Relaxed crystal structures

K2MgS2 (Ibam), relaxed in HSE06:
{"group": "Ibam", "cell": {"a": 6.984, "b": 12.602, "c": 6.324}, "sites": [["Mg", "4a", 0, 0, 0.25], ["S", "8j", 0.1958, 0.1026, 0], ["K", "8j", 0.152, 0.3521, 0]]}

K4MgS3 (C2/m), relaxed in HSE06:
{"group": "C2/m", "cell": {"a": 8.583, "b": 13.938, "c": 7.913, "beta": 97.86}, "sites": [["Mg", "4i", 0.1703, 0, 0.1354], ["S", "4i", 0.8917, 0, 0.1896], ["S", "8j", 0.3263, 0.1404, 0.2607], ["K", "8j", 0.1629, 0.3256, 0.1341], ["K", "4h", 0, 0.1828, 0.5], ["K", "4i", 0.6487, 0, 0.431]]}

K6Mg3As4S16 (I-43d), relaxed in HSE06:
{"group": "I-43d", "cell": {"a": 14.58}, "sites": [["Mg", "12a", 0.375, 0, 0.25], ["K", "24d", 0.0121, 0, 0.25], ["As", "16c", 0.9695, 0.9695, 0.9695], ["S", "16c", 0.8861, 0.8861, 0.8861], ["S", "48e", 0.0553, 0.0648, 0.8905]]}

K6Mg3As4S14 (I213), relaxed in HSE06:
{"group": "I2_13", "cell": {"a": 14.426}, "sites": [["Mg", "12b", 0.3737, 0, 0.25], ["K", "12b", 0.0098, 0, 0.25], ["K", "12b", 0.7384, 0, 0.25], ["As", "8a", 0.9725, 0.9725, 0.9725], ["As", "8a", 0.2069, 0.2069, 0.2069], ["S", "8a", 0.8883, 0.8883, 0.8883], ["S", "24c", 0.0595, 0.0692, 0.8937], ["S", "24c", 0.3126, 0.297, 0.1363]]}

K6Mg3As4S13 (R3c), relaxed in HSE06:
{"group": "R3c", "cell": {"a": 20.138, "c": 12.614}, "sites": [["Mg", "18b", 0.834, 0.0412, 0.4167], ["K", "18b", 0.0749, 0.1661, 0.1828], ["K", "18b", 0.9228, 0.3335, 0.8364], ["As", "6a", 0, 0, 0.9469], ["As", "18b", 0.8081, 0.1127, 0.6941], ["S", "6a", 0, 0, 0.7795], ["S", "18b", 0.9504, 0.8847, 0.0139], ["S", "18b", 0.813, 0.1335, 0.5181], ["S", "18b", 0.4245, 0.2349, 0.7526], ["S", "18b", 0.813, 0.7456, 0.7345]]}

K6Mg3As4S12 (I-43d), relaxed in HSE06:
{"group": "I-43d", "cell": {"a": 14.266}, "sites": [["Mg", "12a", 0.375, 0, 0.25], ["K", "24d", 0.0107, 0, 0.25], ["As", "16c", 0.9596, 0.9596, 0.9596], ["S", "48e", 0.0508, 0.0666, 0.8891]]}

K6Mg3As4S12 (I-43d), relaxed in HSE06:
{"group": "I-43d", "cell": {"a": 14.095}, "sites": [["Mg", "12a", 0.375, 0, 0.25], ["K", "24d", 0.0293, 0, 0.25], ["As", "16c", 0.0071, 0.0071, 0.0071], ["S", "48e", -0.0062, 0.0476, 0.8551]]}

K6Mg3As4S12 (P-43m), relaxed in HSE06:
{"group": "P-43m", "cell": {"a": 9.62}, "sites": [["K", "6f", 0.3334, 0, 0], ["Mg", "3c", 0, 0.5, 0.5], ["As", "4e", 0.3007, 0.3007, 0.3007], ["S", "12i", 0.3217, 0.3217, 0.0691]]}

Na6Mg3As4S12 (F-43c), no spin, relaxed in HSE06:
{"group": "F-43c", "cell": {"a": 18.291}, "sites": [["Mg", "24d", 0.25, 0, 0], ["Na", "48g", 0.0798, 0.25, 0.25], ["As", "32e", 0.0892, 0.0892, 0.0892], ["S", "96h", 0.2007, 0.1169, 0.0469]]}
